Relaxed surfaces of Li2Ni12As7 (P-6)

Miller indices refer to the conventional cell with roughly a = 9.3 Å, c = 3.7 Å. A slab's termination, or an adsorbate's site, needn't be the most stable one. Unless it was free, the lattice is the bulk crystal's, which may come from another functional.

A (0001) slab (21 As, 6 Li and 36 Ni atoms), relaxed in r2SCAN+rVV10 with the first 21 atoms held:
63
Lattice="9.2535 0 0 -4.6267 8.0137 0 0 0 23.1596" pbc="T T F"
As 2.128 0.308 10.67
Ni 4.477 0.94 10.67
As 7.923 1.689 10.67
Ni 0.89 2.3 10.67
Ni 6.201 3.407 10.67
Ni 3.202 3.667 10.67
Li 0 5.342 10.67
As 3.829 6.017 10.67
Ni -3.08 6.093 10.67
Ni 2.19 7.635 10.67
Li 0 0 12.49
Ni 6.474 1.387 12.49
Ni 2.591 1.714 12.49
As 4.627 2.671 12.49
Ni -0.853 3.094 12.49
As 1.36 3.706 12.49
Ni 4.815 4.913 12.49
As -2.097 4.982 12.49
Ni 2.373 5.728 12.49
Ni -1.52 7.205 12.49
As 0.737 7.339 12.49
As 2.219 0.375 6.844
As 7.819 1.734 6.844
As 3.842 5.904 6.844
Li 0 5.342 7.112
Ni 0.805 2.141 7.195
Ni -3.175 6.246 7.195
Ni 2.371 7.641 7.195
Ni 4.445 0.918 7.415
Ni 6.236 3.391 7.415
Ni 3.199 3.705 7.415
Li 0 0 8.645
Ni -0.881 3.092 8.805
As 1.324 3.686 8.821
As -2.096 5.024 8.821
Ni 2.39 5.704 8.805
Ni -1.508 7.231 8.805
As 0.773 7.317 8.821
Ni 6.509 1.371 8.894
Ni 2.56 1.692 8.894
As 4.627 2.671 8.921
Ni 4.812 4.951 8.894
As 2.11 0.315 14.29
Ni 4.461 0.904 14.267
As 7.926 1.67 14.29
Ni 0.874 2.307 14.297
Ni 6.241 3.412 14.267
Ni 3.179 3.699 14.267
As 3.844 6.029 14.29
Ni -3.066 6.103 14.297
Ni 2.192 7.617 14.297
Li 0 5.342 14.395
Ni -0.878 3.243 15.842
Ni 2.257 5.631 15.842
Ni -1.379 7.153 15.842
Ni 6.393 1.397 15.917
Ni 2.64 1.778 15.917
Ni 4.847 4.838 15.917
Li 0 0 16.099
As 4.627 2.671 16.31
As 1.34 3.625 16.266
As -2.157 5.041 16.266
As 0.817 7.362 16.266

A (12-31) slab (35 As, 10 Li and 60 Ni atoms), relaxed in r2SCAN+rVV10 with the first 33 atoms held:
105
Lattice="9.9436 0 0 -1.6409 11.6588 0 0 0 24.7186" pbc="T T F"
As 0.761 5.205 10.49
Ni 1.871 7.274 10.513
As 3.978 3.336 10.623
Ni 5.076 5.409 10.649
As 9.868 0.07 10.704
As 7.656 3.03 11.686
Ni 4.159 7.495 11.816
As 8.303 7.987 11.77
As 5.263 9.566 11.84
As 2.045 11.363 11.783
Ni 7.497 5.606 11.901
Ni 0.49 9.304 12.003
Li 6.304 0.624 12.158
Ni 0.078 6.613 12.238
Ni -0.269 4.078 12.27
Ni 1.508 0.279 12.422
Ni 9.179 1.488 12.445
Ni 3.438 1.959 12.387
Ni 5.555 3.539 12.351
Li 2.665 4.92 12.546
Ni 7.643 10.28 12.569
As 2.093 7.665 12.818
Ni 3.203 9.734 12.841
As 1.257 2.53 13.032
As 5.311 5.796 12.951
Ni 6.408 7.87 12.977
As 8.988 5.491 14.015
As 5.019 2.164 14.111
Ni 5.491 9.955 14.144
As -0.309 10.447 14.098
As 8.236 0.368 14.168
Ni -1.114 8.067 14.229
Ni 3.463 0.105 14.331
As 3.472 9.964 6.939
As 5.756 3.333 7.025
As 2.663 4.681 7.133
As -0.823 6.419 7.1
Li 1.965 7.434 7.485
Ni 4.913 0.582 7.613
Ni 1.531 2.725 7.573
Ni 7.708 4.461 7.621
Ni 7.261 1.819 7.706
Ni 5.385 10.914 7.748
Ni 7.036 7.047 7.808
Ni -0.835 8.559 7.822
Ni 1.446 10.358 7.831
Li 0.033 0.079 7.973
As 9.297 2.777 8.027
Ni 4.848 8.452 7.967
Ni 5.021 5.327 8.082
As 2.683 0.908 8.16
Ni 0.512 4.906 8.16
As 6.972 9.322 8.225
Ni 3.882 2.985 8.282
As 6.342 0.641 9.449
As 0.731 8.904 9.411
Ni 2.802 4.999 9.461
As 6.987 5.624 9.51
As 3.934 7.091 9.468
Ni 6.162 3.194 9.69
Ni -0.813 6.782 9.734
Li 3.339 9.816 9.79
Ni 8.397 1.641 9.939
Ni 8.712 4.137 9.936
Ni 4.165 1.087 10.046
Ni 0.46 11.18 10.025
Ni 8.489 9.483 10.095
Ni 6.233 10.683 10.129
Li 1.313 2.429 10.198
Ni 6.279 7.953 10.21
Li 7.645 3.134 14.491
Ni 1.027 6.536 14.607
Ni 1.402 9.05 14.575
Ni 2.847 2.617 14.724
Ni 4.781 4.407 14.688
Ni 6.88 5.988 14.714
Ni 0.534 1.125 14.786
Ni 0.497 3.888 14.78
Li 3.987 7.358 14.954
As 3.438 10.145 15.129
Ni 6.237 0.583 15.219
As 2.578 4.931 15.345
As 6.632 8.272 15.289
Ni 7.728 10.368 15.273
Ni 0.295 10.55 16.423
Ni 8.422 0.657 16.54
Ni 4.911 2.48 16.49
As 0.436 8.004 16.478
As 2.839 1.263 16.625
As 6.265 4.649 16.562
As -0.363 2.825 16.689
Li 8.884 5.579 16.743
Ni 1.875 3.365 16.867
Ni 2.058 6.505 16.895
Ni 5.975 6.913 16.938
Ni 8.238 8.514 16.872
Ni 2.555 8.946 16.858
Ni 2.809 11.423 16.88
Ni 4.121 5.184 17.015
Ni 7.374 2.806 17.071
Li 5.344 9.81 17.213
Ni 0.788 0.995 17.332
As 6.318 0.877 17.63
As 8.128 10.66 17.62
As 3.937 7.369 17.835

A (10-10) slab (14 As, 4 Li and 24 Ni atoms), relaxed in r2SCAN+rVV10 with the first 17 atoms held:
42
Lattice="3.6398 0 0 0 9.2535 0 0 0 28.8807" pbc="T T F"
As 0 8.517 11.411
Ni 0 1.52 11.545
Ni 1.82 3.08 12.657
As 1.82 5.424 12.733
Ni 0 6.88 13.022
Li 1.82 0 13.408
As 0 2.097 13.768
Ni 0 4.438 13.837
As 0 7.893 15.044
Ni 1.82 6.051 15.083
Ni 1.82 3.053 15.343
Ni 0 0.853 15.656
As 0 4.627 16.079
Ni 1.82 8.364 16.45
Ni 0 6.663 17.036
As 1.82 1.33 17.061
Ni 0 2.78 17.363
As 0 3.116 6.993
Ni 1.82 1.368 7.453
As 0 9.247 7.641
Ni 1.82 7.96 7.771
Ni 0 5.299 7.867
Ni 1.82 3.689 8.426
As 1.82 5.977 9.003
Ni 0 1.935 9.052
Ni 0 7.489 9.326
Ni 1.82 0.14 10.012
As 1.82 2.487 10.415
Li 0 4.624 10.719
Ni 1.82 7.02 11.085
Ni 1.82 4.821 17.796
As 1.82 7.136 18.45
Li 0 0.045 18.848
Ni 1.82 2.44 19.129
As 0 3.905 19.385
Ni 0 6.165 19.572
Ni 0 2.086 20.738
Ni 1.82 7.591 20.71
As 1.82 0.847 21.022
Li 1.82 4.733 21.226
Ni 0 8.947 21.563
As 0 6.671 21.851

A (10-11) slab (28 As, 8 Li and 48 Ni atoms), relaxed in r2SCAN+rVV10 with the first 34 atoms held:
84
Lattice="9.2535 0 0 4.6267 8.8016 0 0 0 28.0091" pbc="T T F"
Ni 10.143 5.857 11.602
Ni 7 0.929 11.842
As 7.923 5.301 11.855
As 2.53 0.25 12.15
Ni 0.189 0.187 12.179
Ni 4.477 4.619 12.165
As 2.128 4.043 12.426
Ni 6.817 3.418 12.71
As 10.614 7.89 12.678
Ni 8.401 7.333 12.931
As 4.627 6.948 13.106
Ni 1.547 2.014 13.348
As 8.456 1.945 13.379
Ni 11.844 6.076 13.502
Ni 6.474 5.779 13.637
Li 4.627 1.331 13.658
Li 9.253 4.516 14.21
Ni 12.456 8.607 14.351
Ni 3.106 3.779 14.545
As 5.364 3.901 14.489
Ni 6.201 8.37 14.458
Ni 10.143 7.362 14.916
Ni 7 2.435 15.156
As 7.923 6.806 15.169
Ni 9.442 1.693 15.493
As 2.53 1.756 15.464
Ni 4.477 6.124 15.479
As 11.381 5.548 15.74
As 5.987 0.594 15.992
Ni 6.817 4.923 16.024
Ni 3.774 0.037 16.245
As 4.627 8.453 16.42
As 8.456 3.451 16.693
Ni 10.8 3.52 16.662
Li 9.285 7.436 7.414
As 5.496 1.127 7.74
Li 9.222 1.698 7.865
Ni 3.36 0.882 8.313
Ni 6.311 5.609 8.282
As 7.793 3.894 8.353
Ni 9.97 4.315 8.643
As 7.076 7.684 8.713
Ni 11.455 8.384 8.81
As 2.192 2.669 8.984
Ni 4.519 3.021 9.092
Ni 4.827 7.559 9.102
As 10.64 6.382 9.332
Ni 6.876 2.024 9.378
Ni 8.369 5.935 9.64
As 4.6 5.446 9.731
Ni 1.55 0.645 10.026
As 8.465 0.52 10.072
Ni 2.611 4.598 10.235
Li 9.243 8.609 10.345
Ni 6.481 4.274 10.375
Li 9.217 3.056 10.844
Ni 12.398 7.126 11.036
Ni 3.081 2.276 11.231
As 5.363 2.401 11.201
Ni 6.327 6.928 11.186
Ni 11.823 7.556 16.793
Ni 6.484 7.289 16.945
Li 4.643 2.809 16.974
Ni 7.653 1.396 17.459
Ni 1.756 1.11 17.552
Li 9.272 6.007 17.579
Ni 3.07 5.208 17.818
As 5.356 5.267 17.82
Ni 10.192 8.708 18.23
Ni 7.017 3.814 18.45
Ni 4.42 7.245 18.475
As 7.966 8.144 18.612
Ni 9.484 2.826 18.798
As 2.502 3.192 18.816
Ni 3.834 1.461 19.091
Ni 6.912 6.237 19.186
As 11.491 7.027 19.213
As 6.038 1.877 19.367
Ni 5.902 8.645 19.506
Ni 7.816 0.304 19.624
Ni 10.617 4.988 19.601
As 8.444 4.847 20.106
Ni 7.773 2.702 20.504
As 9.504 1.311 20.785

A (20-21) slab (28 As, 8 Li and 48 Ni atoms), relaxed in r2SCAN+rVV10 with the first 30 atoms held:
84
Lattice="9.2535 0 0 4.6267 10.8265 0 0 0 24.9964" pbc="T T F"
Ni 7 0.755 10.807
Ni 11.844 6.163 10.812
Ni 12.456 8.832 10.846
Ni 6.817 3.39 10.872
Ni 6.474 5.921 11.032
Ni 6.201 8.64 11.021
As 2.53 0.204 11.309
Ni 0.189 0.152 11.355
Ni 10.143 7.821 11.765
Ni 1.547 2.25 11.909
As 8.456 2.193 11.96
Li 9.253 4.895 11.965
As 7.923 7.368 12.176
As 10.614 10.086 12.167
Li 4.627 1.694 12.414
As 5.364 4.395 12.418
Ni 3.106 4.296 12.508
Ni 8.401 9.633 12.578
Ni 4.477 6.814 12.68
As 4.627 9.319 12.863
As 11.381 6.346 13.105
Ni 7.829 0.453 13.54
Ni 7 3.203 13.501
Ni 11.844 8.611 13.506
Ni 6.817 5.838 13.567
Ni 1.574 0.261 13.715
Ni 6.474 8.369 13.726
Ni 9.442 2.6 14.049
As 2.53 2.651 14.003
Ni 10.143 10.268 14.46
As 10.031 10.545 7.081
As 4.564 4.749 7.442
Ni 7.853 10.446 7.46
As 2.131 1.602 7.632
Ni 4.451 1.858 7.669
Ni 2.663 3.804 8.217
Ni 6.747 1.024 8.325
Ni 11.509 9.301 8.321
Ni 6.236 3.586 8.412
Ni 3.277 6.414 8.422
As 7.061 8.528 8.421
Ni 6.046 6.227 8.516
Ni 4.776 8.571 8.708
Li 9.264 2.492 9.182
Ni 10.099 5.314 9.16
As 13.116 10.627 9.198
Ni 6.178 10.653 9.19
As 7.858 4.903 9.298
As 10.545 7.561 9.331
Li 9.162 9.889 9.719
Ni 3.034 1.832 9.832
As 5.313 2.005 9.806
Ni 8.321 7.158 9.817
Ni 4.432 4.412 10.154
As 4.625 6.955 10.238
As 2.102 3.902 10.418
As 8.465 4.649 14.648
Ni 10.827 4.699 14.597
Li 9.283 7.377 14.693
As 5.988 1.684 14.799
As 7.921 9.797 14.871
Li 4.663 4.236 15.084
Ni 3.779 1.229 15.233
Ni 3.113 6.736 15.23
As 5.392 6.878 15.171
Ni 4.517 9.444 15.251
As 9.286 1.028 15.764
As 11.515 8.858 15.885
Ni 7.661 2.917 16.045
Ni 7.231 0.249 16.111
Ni 6.959 8.21 16.219
Ni 1.767 2.646 16.257
Ni 6.992 5.587 16.254
Ni 6.515 10.753 16.385
Ni 9.395 4.98 16.689
As 2.431 5.051 16.787
Ni 5.517 1.772 17.013
Ni 10.63 7.104 16.966
Li 9.236 9.7 17.21
Ni 3.88 3.507 17.48
As 8.448 7.01 17.455
As 3.276 1.323 17.608
As 6.123 3.898 17.586
Li 4.679 6.179 17.577

A (10-11) slab (28 As, 8 Li and 48 Ni atoms), relaxed in r2SCAN+rVV10 with the first 31 atoms held:
84
Lattice="9.2535 0 0 4.6267 8.8016 0 0 0 27.2087" pbc="T T F"
As 2.53 0.25 11.35
Ni 0.189 0.187 11.378
Ni 4.477 4.619 11.364
As 2.128 4.043 11.626
Ni 6.817 3.418 11.91
As 10.614 7.89 11.877
Ni 8.401 7.333 12.13
As 4.627 6.948 12.305
Ni 1.547 2.014 12.547
As 8.456 1.945 12.579
Ni 11.844 6.076 12.701
Ni 6.474 5.779 12.836
Li 4.627 1.331 12.858
Li 9.253 4.516 13.41
Ni 12.456 8.607 13.551
Ni 3.106 3.779 13.744
As 5.364 3.901 13.689
Ni 6.201 8.37 13.658
Ni 10.143 7.362 14.116
Ni 7 2.435 14.355
As 7.923 6.806 14.369
Ni 9.442 1.693 14.692
As 2.53 1.756 14.664
Ni 4.477 6.124 14.678
As 11.381 5.548 14.94
As 5.987 0.594 15.191
Ni 6.817 4.923 15.224
Ni 3.774 0.037 15.444
As 4.627 8.453 15.619
As 8.456 3.451 15.893
Ni 10.8 3.52 15.861
As 5.445 1.05 7.139
Ni 3.287 0.9 7.451
Ni 6.309 5.571 7.508
As 7.811 3.868 7.631
As 7.119 7.653 7.83
Ni 9.968 4.341 7.85
Ni 11.478 8.402 8.137
As 2.142 2.662 8.202
Ni 4.482 3.008 8.329
Ni 4.869 7.556 8.321
As 10.588 6.412 8.494
Ni 6.875 2.033 8.627
As 4.577 5.46 8.943
Ni 8.345 5.93 8.862
Ni 1.616 0.605 9.226
As 8.551 0.579 9.23
Ni 2.59 4.615 9.426
Li 9.168 8.549 9.53
Ni 6.455 4.278 9.599
Li 9.247 3.058 10.044
Ni 12.408 7.147 10.25
Ni 3.073 2.284 10.438
As 5.356 2.387 10.423
Ni 6.331 6.923 10.401
Ni 10.138 5.87 10.767
Ni 7.016 0.907 11.027
As 7.933 5.298 11.062
Ni 11.821 7.558 16.004
Ni 6.482 7.29 16.129
Li 4.635 2.806 16.177
Ni 7.664 1.386 16.653
Ni 1.739 1.119 16.767
Li 9.236 6.002 16.764
Ni 3.095 5.199 17.045
As 5.385 5.308 16.989
Ni 10.174 8.712 17.469
Ni 7.013 3.834 17.676
Ni 4.45 7.275 17.695
As 7.915 8.221 17.753
Ni 9.444 2.828 18.008
As 2.441 3.192 18.04
Ni 3.825 1.502 18.385
Ni 6.921 6.286 18.421
As 11.53 7.032 18.399
As 6.048 1.876 18.572
Ni 10.585 5.028 18.811
Ni 5.903 8.683 18.781
Ni 7.817 0.324 18.861
Li 4.676 4.116 19.221
As 8.411 4.84 19.394
Li 9.272 7.274 19.745
Ni 7.742 2.707 19.75
As 9.476 1.334 20.056

A (11-21) slab (28 As, 8 Li and 48 Ni atoms), relaxed in r2SCAN+rVV10 with the first 32 atoms held:
84
Lattice="9.9436 0 0 -2.9733 9.4887 0 0 0 25.4062" pbc="T T F"
Ni 4.223 0.522 10.66
Ni 8.342 1.064 10.713
Ni 6.165 2.637 10.73
Ni 2.827 4.488 11.111
As 6.894 8.866 11.072
Li 1.332 1.814 11.187
As 6.97 4.977 11.187
Ni 8.689 3.53 11.304
As 3.931 6.491 11.643
Ni -0.842 6.196 11.737
As 3.978 2.563 11.795
As 0.713 8.246 12.029
As 0.761 4.407 12.125
Ni 5.076 4.567 12.33
Ni 6.311 7.003 12.525
Li 3.331 9.046 12.618
Ni 1.871 6.408 12.655
As 7.656 2.006 12.751
Ni -1.465 8.647 12.789
Ni 9.179 0.325 13.108
Ni 3.438 0.795 13.168
Ni 5.555 2.336 13.521
Ni -0.269 2.878 13.574
Ni 7.497 4.451 13.591
As 1.257 1.191 13.933
Li 2.665 3.627 14.048
Ni 4.159 6.302 13.972
As -1.641 6.79 14.048
Ni 0.078 5.344 14.165
As 5.263 8.305 14.504
Ni 0.49 8.01 14.598
As 5.311 4.377 14.656
As 2.224 8.103 7.154
Ni -1.971 7.105 7.605
Ni 6.144 5.444 7.765
As 5.809 7.626 7.776
Ni 4.132 9.068 7.88
Ni 3.739 6.596 7.999
Ni 0.202 8.309 8.042
Ni 4.979 0.813 8.179
As 5.732 3.303 8.178
Li 0.187 0.251 8.383
Ni 7.347 1.849 8.566
Ni 1.57 2.737 8.668
As 2.656 4.757 8.737
As 2.733 0.864 8.827
Ni 7.868 4.424 9.055
As -0.55 6.444 9.148
As -0.589 2.643 9.164
Ni 3.901 2.865 9.451
Ni 0.567 4.628 9.826
Ni 4.932 5.247 9.825
Ni 7.118 6.825 9.904
Li 1.955 7.173 9.853
As 6.365 0.209 9.961
Ni 4.872 7.907 10.098
Ni -0.868 8.524 10.287
As 5.034 0.555 14.851
As 2.105 6.209 14.973
Ni 6.407 6.361 15.199
Ni -2.469 8.885 15.282
Li 7.616 1.469 15.494
Ni 3.244 8.206 15.522
Ni 2.874 0.936 15.591
As -0.959 3.867 15.668
Ni 0.518 2.124 15.965
Ni 4.707 2.63 16.021
Ni 1.134 4.637 16.343
Ni -1.05 6.318 16.325
Ni 6.831 4.09 16.457
As 2.578 2.976 16.909
Li 4.012 5.417 16.892
Ni 5.42 7.977 16.853
Ni 1.446 7.036 16.97
As -0.164 8.557 17.029
Ni 4.916 0.244 17.195
As 9.507 0.547 17.475
As 6.795 6.133 17.534
Ni 1.774 0.984 17.737
Ni -2.205 8.13 17.704
As 6.108 2.33 17.828
Ni 7.314 0.464 17.897
As 3.324 7.919 17.945
Li 8.689 2.951 18.106

A (11-20) slab (21 As, 6 Li and 36 Ni atoms), relaxed in r2SCAN+rVV10 with the first 26 atoms held:
63
Lattice="3.6398 0 0 0 16.0275 0 0 0 28.1288" pbc="T T F"
Ni 1.82 15.087 11.507
Li 1.82 2.671 11.657
Li 0 8.014 11.657
As 0 13.356 11.657
Ni 0 11.114 11.845
As 0 0.675 12.394
Ni 1.82 5.714 12.547
As 0 4.307 13.017
Ni 1.82 9.934 13.203
Ni 1.82 12.62 13.231
Ni 0 14.64 13.504
Ni 1.82 0.379 13.847
As 1.82 7.706 13.784
Ni 0 2.286 14.03
Ni 0 6.3 14.248
As 0 11.045 14.186
Ni 0 8.822 14.763
Ni 1.82 4.347 14.859
As 1.82 14.339 14.953
Ni 0 12.933 15.431
As 1.82 1.996 15.486
Ni 1.82 7.074 16.134
Li 0 0 16.283
As 0 5.342 16.283
Li 1.82 10.685 16.283
Ni 0 3.101 16.472
Li 1.82 10.603 7.408
As 0 8.603 7.712
Ni 1.82 13.593 8.138
As 0 12.318 8.284
Ni 1.82 1.932 8.887
Ni 0 6.682 8.996
As 1.82 15.704 9.115
Ni 1.82 4.478 9.199
Ni 1.82 8.425 9.161
As 0 3.122 9.313
Ni 0 10.274 9.38
Ni 0 14.295 9.635
Ni 0 0.797 10.139
As 1.82 6.423 10.356
Ni 1.82 12.337 10.388
Ni 0 4.951 10.844
As 1.82 10.016 10.847
As 0 8.73 17.028
Ni 1.82 13.755 17.127
As 0 12.289 17.604
Ni 1.82 1.85 17.839
Ni 1.82 4.55 17.825
Ni 0 6.732 18.061
As 1.82 15.623 18.396
Ni 1.82 8.487 18.57
Ni 0 10.273 18.7
As 0 2.891 18.886
Ni 0 14.12 19.026
Ni 1.82 12.22 19.083
Ni 0 0.634 19.274
As 1.82 6.321 19.65
Ni 0 4.969 19.657
As 1.82 10.236 20.326
Ni 1.82 14.848 20.543
Li 0 8.144 20.552
Ni 0 11.749 20.646
As 0 13.878 21.45
